Relaxed structures: Cmcm CaSO4(010) on Pca21 ZrO2(100)

1 cell of CaSO4(010) on 2 of ZrO2(100), with [100] along [011]; the film is strained by +3.4% and +2.9% in the plane and −1.3% along its normal. The learned potential PET-MAD placed the film on the substrate, for up to three pairs of terminations. DFT then relaxed up to 6 Å on each side of the interface, with the rest of the substrate held and the rest of the film rigid, and the same atoms of each slab alone.

The interface (12 Ca, 104 O, 12 S and 28 Zr atoms), relaxed in r2SCAN+rVV10:
156
Lattice="5.0641 5.0854 0 -5.0641 5.0854 0 0 0 50.4" pbc="T T F"
O 0.026 3.837 6.687
O 0.026 8.922 6.687
O -2.555 6.23 6.869
O 2.509 6.23 6.869
Zr 1.216 2.555 7.637
Zr 1.216 7.64 7.637
Zr -1.234 5.036 7.793
Zr 3.831 5.036 7.793
O -2.325 3.485 8.492
O 2.74 3.485 8.492
O 0.097 1.267 8.748
O 0.097 6.352 8.748
O 0.111 3.8 9.285
O 0.111 8.885 9.285
O -2.299 5.948 9.614
O 2.765 5.948 9.614
Zr -1.213 2.543 10.233
Zr -1.213 7.628 10.233
Zr -3.875 5.065 10.521
Zr 1.19 5.065 10.521
O -2.859 3.311 11.116
O 2.206 3.311 11.116
O -0.178 1.264 11.535
O -0.178 6.349 11.535
O -0.184 3.803 11.856
O -0.184 8.888 11.856
O -2.889 5.795 12.327
O 2.175 5.795 12.327
Zr 1.179 2.551 12.863
Zr 1.179 7.636 12.863
Zr -1.179 5.094 13.188
Zr 3.885 5.094 13.188
O -2.175 3.252 13.724
O 2.889 3.252 13.724
O 0.195 1.272 14.251
O 0.195 6.357 14.251
O 0.195 3.814 14.436
O 0.195 8.9 14.436
O -2.175 5.795 14.963
O 2.889 5.795 14.963
Zr -1.179 2.551 15.499
Zr -1.179 7.636 15.499
Zr -3.885 5.094 15.823
Zr 1.179 5.094 15.823
O -2.889 3.252 16.36
O 2.175 3.252 16.36
O -0.195 1.272 16.887
O -0.195 6.357 16.887
O -0.195 3.814 17.072
O -0.195 8.9 17.072
O -2.889 5.795 17.599
O 2.175 5.795 17.599
Zr 1.179 2.551 18.135
Zr 1.179 7.636 18.135
Zr -1.179 5.094 18.459
Zr 3.885 5.094 18.459
O -2.175 3.252 18.995
O 2.889 3.252 18.995
O 0.193 1.26 19.471
O 0.189 6.349 19.48
O 0.183 3.808 19.757
O 0.176 8.899 19.786
O -2.189 5.833 20.243
O 2.872 5.83 20.219
Zr -1.179 2.528 20.79
Zr -1.189 7.619 20.798
Zr -3.858 5.08 21.116
Zr 1.193 5.085 21.074
O -2.815 3.319 21.672
O 2.266 3.35 21.69
O -0.117 1.278 22.037
O -0.135 6.354 22.063
O -0.103 3.85 22.508
O -0.073 8.939 22.579
O 2.231 5.916 22.838
O -2.806 5.915 22.945
Zr 1.194 2.499 23.513
Zr 1.262 7.596 23.504
Zr 3.763 5.046 23.715
Zr -1.132 5.156 23.724
O 2.755 3.409 24.369
O -2.297 3.514 24.387
O -0.193 1.401 24.592
O -0.177 6.673 24.641
O 0.369 4.116 25.408
O 2.252 5.734 25.641
Ca -1.298 2.394 26.421
S 1.291 4.856 26.362
O -3.056 3.976 26.829
O 0.223 0.536 26.962
O 2.02 3.874 27.188
O 0.446 5.657 27.273
S -3.891 4.802 27.706
Ca -1.24 7.366 27.698
O -0.479 3.138 28.64
O -3.006 5.669 28.551
O 2.881 6.524 28.644
O 0.399 8.985 28.628
S -1.321 2.274 29.51
Ca 1.227 4.793 29.485
O 2.89 3.064 29.766
O -0.441 6.524 29.781
O -0.473 1.427 30.383
O -2.142 3.115 30.414
Ca -3.836 4.811 30.698
S -1.309 7.342 30.669
O -2.114 6.454 31.537
O -0.512 8.235 31.538
O 0.422 3.913 31.689
O 2.018 5.694 31.687
Ca -1.313 2.262 32.538
S 1.22 4.804 32.558
O 0.334 0.511 32.835
O -2.961 4.008 32.836
O 2.105 4.008 33.437
O 0.336 5.599 33.435
S -3.845 4.802 33.718
Ca -1.314 7.345 33.735
O -3.044 5.693 34.588
O 0.418 8.997 34.587
O -0.514 3.152 34.736
O 2.954 6.455 34.738
S -1.312 2.262 35.607
Ca 1.219 4.804 35.587
O 2.866 3.054 35.884
O -0.429 6.551 35.885
O -0.427 1.466 36.486
O -2.196 3.057 36.484
Ca -3.846 4.803 36.784
S -1.313 7.345 36.767
O -2.114 6.454 37.636
O -0.512 8.235 37.637
O 0.422 3.913 37.787
O 2.018 5.694 37.785
S 1.221 4.804 38.648
Ca -1.311 2.262 38.705
O 0.383 0.563 38.937
O -3.009 3.954 38.936
O 2.098 4.001 39.537
O 0.345 5.608 39.537
S -3.845 4.8 39.82
Ca -1.313 7.345 39.882
O -2.996 5.64 40.695
O 0.37 9.044 40.693
O -0.46 3.103 40.974
O 2.898 6.503 40.976
Ca 1.219 4.804 41.584
S -1.312 2.26 41.88
O 2.893 3.105 42.003
O -0.458 6.497 42.002
O -0.458 1.396 42.711
O -2.164 3.125 42.712
Ca -3.847 4.803 42.85
S -1.313 7.344 42.912
O -2.18 6.466 43.706
O -0.444 8.224 43.702

The strained slab of Cmcm CaSO4(010) alone (12 Ca, 48 O and 12 S atoms), relaxed in r2SCAN+rVV10:
72
Lattice="5.0641 5.0854 0 -5.0641 5.0854 0 0 0 32" pbc="T T F"
O 0.343 3.925 6.961
O 2.083 5.679 6.956
Ca -1.316 2.26 7.811
S 1.214 4.803 7.751
O 0.367 0.584 7.949
O -2.995 3.937 7.952
O 2.07 3.956 8.66
O 0.36 5.653 8.66
S -3.847 4.802 8.782
Ca -1.318 7.347 9.08
O -2.995 5.644 9.688
O 0.361 9.047 9.685
O -0.465 3.102 9.968
O 2.903 6.503 9.965
S -1.314 2.26 10.84
Ca 1.216 4.805 10.78
O 2.874 3.066 11.126
O -0.441 6.541 11.126
O -0.479 1.413 11.724
O -2.152 3.106 11.722
Ca -3.847 4.805 11.956
S -1.315 7.346 12.016
O -2.116 6.455 12.875
O -0.514 8.236 12.876
O 0.42 3.913 13.027
O 2.016 5.695 13.025
Ca -1.315 2.262 13.876
S 1.218 4.805 13.896
O 0.332 0.512 14.173
O -2.963 4.009 14.174
O 2.103 4.009 14.775
O 0.334 5.6 14.773
S -3.847 4.803 15.056
Ca -1.316 7.346 15.073
O -3.046 5.693 15.925
O 0.416 8.998 15.925
O -0.516 3.152 16.074
O 2.953 6.456 16.076
S -1.314 2.262 16.945
Ca 1.217 4.805 16.925
O 2.864 3.055 17.222
O -0.431 6.552 17.224
O -0.429 1.466 17.824
O -2.198 3.057 17.822
Ca -3.848 4.803 18.122
S -1.315 7.346 18.105
O -2.116 6.455 18.974
O -0.514 8.236 18.975
O 0.42 3.913 19.125
O 2.016 5.695 19.123
Ca -1.313 2.262 20.043
S 1.219 4.804 19.986
O 0.381 0.563 20.275
O -3.01 3.954 20.274
O 2.096 4.002 20.875
O 0.343 5.609 20.875
S -3.847 4.801 21.158
Ca -1.315 7.346 21.221
O -2.998 5.641 22.033
O 0.368 9.045 22.031
O -0.462 3.103 22.312
O 2.896 6.504 22.314
Ca 1.217 4.804 22.922
S -1.314 2.261 23.218
O 2.891 3.106 23.341
O -0.46 6.497 23.34
O -0.46 1.397 24.049
O -2.166 3.125 24.05
Ca -3.848 4.803 24.189
S -1.315 7.345 24.25
O -2.182 6.466 25.044
O -0.445 8.225 25.04
